Relaxed surfaces of ZrSiO4 (I41/a)

Miller indices refer to the conventional cell with roughly a = 4.7 Å, c = 10.5 Å. A slab's termination, or an adsorbate's site, needn't be the most stable one. Unless it was free, the lattice is the bulk crystal's, which may come from another functional.

A (001) slab (20 O, 5 Si and 5 Zr atoms), relaxed in r2SCAN:
30
Lattice="4.7385 0 0 0 4.7385 0 0 0 27.164" pbc="T T F"
O 3.802 0.032 7.471
O 0.936 2.337 7.471
Si 0 1.185 8.189
Zr 2.369 3.554 8.367
O 1.178 0.377 9.06
O 3.561 1.993 9.06
O 1.24 2.793 10.162
O 3.499 4.315 10.162
Zr 2.369 1.185 10.943
Si 0 3.554 10.942
O 0.75 0.044 11.75
O 3.988 2.325 11.75
O 3.115 0.045 12.774
O 1.623 2.324 12.774
Zr 0 1.185 13.582
Si 2.369 3.554 13.582
O 3.599 2.808 14.389
O 1.14 4.3 14.389
O 3.598 0.434 15.414
O 1.14 1.935 15.414
Si 2.369 1.185 16.222
Zr 0 3.554 16.221
O 3.13 2.424 17.002
O 1.609 4.683 17.002
O 3.93 0.007 18.104
O 0.808 2.363 18.104
Zr 2.369 3.554 18.797
Si 0 1.185 18.975
O 1.152 0.248 19.693
O 3.586 2.121 19.693

A (001) slab with O4 beyond the crystal's formula (36 O, 8 Si and 8 Zr atoms), relaxed in r2SCAN:
52
Lattice="4.7385 0 0 0 9.4771 0 0 0 29.7976" pbc="T T F"
O 3.695 4.277 8.79
O 0.159 3.974 8.939
O 2.462 3.198 10.044
O 0.002 1.395 10.127
O 2.433 8.104 10.106
O 0.047 6.361 10.154
Si 3.602 2.314 10.861
Zr 1.126 4.787 10.924
Si 3.553 7.168 10.855
Zr 1.192 9.457 11.029
O 2.745 5.926 11.624
O 2.751 1.183 11.719
O 4.368 3.549 11.677
O 4.328 8.331 11.779
O 0.422 1.142 12.805
O 1.95 3.607 12.752
O 0.412 5.868 12.788
O 1.934 8.339 12.81
Si 1.193 2.386 13.564
Zr 3.538 4.736 13.555
Si 1.173 7.098 13.587
Zr 3.56 9.471 13.598
O 2.417 1.627 14.378
O 4.696 3.136 14.367
O 2.416 6.348 14.367
O 4.696 7.85 14.412
O 4.691 0.742 15.42
O 2.412 3.996 15.385
O 4.692 5.498 15.43
O 2.411 8.711 15.43
Zr 3.548 2.376 16.199
Si 1.196 4.748 16.211
Zr 3.57 7.11 16.242
Si 1.177 9.461 16.233
O 1.947 1.228 16.992
O 0.435 3.508 16.987
O 1.957 5.978 17.009
O 0.419 8.239 17.046
O 2.78 3.515 18.019
O 4.357 1.186 18.079
O 2.74 8.298 18.12
O 4.363 5.92 18.174
Zr 1.177 2.39 18.769
Si 3.506 0.056 18.937
Si 3.554 4.678 18.942
Zr 1.243 7.059 18.873
O 2.322 5.485 19.644
O 2.368 0.975 19.671
O 4.675 3.742 19.691
O 4.646 8.649 19.754
O 2.21 7.872 20.858
O 3.412 7.57 21.007
